Relaxed crystal structures

CsTeSe3 (P21/c), relaxed in r2SCAN+rVV10:
{"group": "P2_1/c", "cell": {"a": 7.434, "b": 6.758, "c": 13.433, "beta": 95.62}, "sites": [["Cs", "4e", 0.1387, 0.1105, 0.357], ["Te", "4e", 0.3763, 0.5664, 0.6246], ["Se", "4e", 0.1152, 0.5975, 0.4678], ["Se", "4e", 0.3468, 0.006, 0.7095], ["Se", "4e", 0.4528, 0.1985, 0.58]]}

CsTaSe3 (Cmc21), relaxed in r2SCAN+rVV10:
{"group": "Cmc2_1", "cell": {"a": 7.51, "b": 13.069, "c": 6.154}, "sites": [["Cs", "4a", 0, 0.333, 0.75], ["Ta", "4a", 0, 0.0228, 0.0301], ["Se", "4a", 0, 0.1687, 0.2617], ["Se", "8b", 0.2363, 0.9256, 0.2417]]}

TlTaSe3 (Pnma), relaxed in r2SCAN+rVV10:
{"group": "Pnma", "cell": {"a": 9.545, "b": 3.633, "c": 14.811}, "sites": [["Tl", "4c", 0.4772, 0.25, 0.8287], ["Ta", "4c", 0.1627, 0.25, 0.0714], ["Se", "4c", 0.2572, 0.25, 0.2196], ["Se", "4c", 0.1825, 0.25, 0.499], ["Se", "4c", 0.0269, 0.25, 0.8996]]}

LaIrSe3 (Pnma), relaxed in r2SCAN+rVV10:
{"group": "Pnma", "cell": {"a": 8.209, "b": 3.986, "c": 13.496}, "sites": [["La", "4c", 0.3881, 0.25, 0.8293], ["Ir", "4c", 0.1749, 0.25, 0.0481], ["Se", "4c", 0.3258, 0.25, 0.2113], ["Se", "4c", 0.1526, 0.25, 0.5], ["Se", "4c", -0.0036, 0.25, 0.9003]]}

LuBiSe3 (Fddd), relaxed in r2SCAN+rVV10:
{"group": "Fddd", "origin": 2, "cell": {"a": 11.542, "b": 8.338, "c": 24.381}, "sites": [["Lu", "16g", 0.125, 0.125, 0.0422], ["Bi", "16g", 0.125, 0.125, 0.3673], ["Se", "16f", 0.125, 0.3586, 0.125], ["Se", "32h", 0.12, 0.3846, 0.4613]]}

LuSbSe3 (Pnma), relaxed in r2SCAN+rVV10:
{"group": "Pnma", "cell": {"a": 11.315, "b": 4.039, "c": 11.016}, "sites": [["Lu", "4c", 0.4908, 0.25, 0.1661], ["Sb", "4c", 0.6667, 0.75, 0.4539], ["Se", "4c", 0.6168, 0.75, 0.0607], ["Se", "4c", 0.7236, 0.25, 0.297], ["Se", "4c", 0.4528, 0.75, 0.3569]]}

LuBiSe3 (P21/m), relaxed in r2SCAN+rVV10:
{"group": "P2_1/m", "cell": {"a": 10.256, "b": 4.051, "c": 6.935, "beta": 89.19}, "sites": [["Lu", "2e", 0.5009, 0.75, 0.2538], ["Bi", "2e", 0.1476, 0.25, 0.1033], ["Se", "2e", 0.9884, 0.75, 0.2577], ["Se", "2e", 0.3459, 0.75, 0.9229], ["Se", "2e", 0.3494, 0.25, 0.416]]}

LuBiSe3 (R3m), relaxed in r2SCAN+rVV10:
{"group": "R3m", "cell": {"a": 4.065, "c": 29.011}, "sites": [["Se", "3a", 0, 0, 0], ["Bi", "3a", 0, 0, 0.4049], ["Lu", "3a", 0, 0, 0.6066], ["Se", "3a", 0, 0, 0.7919], ["Se", "3a", 0, 0, 0.2261]]}
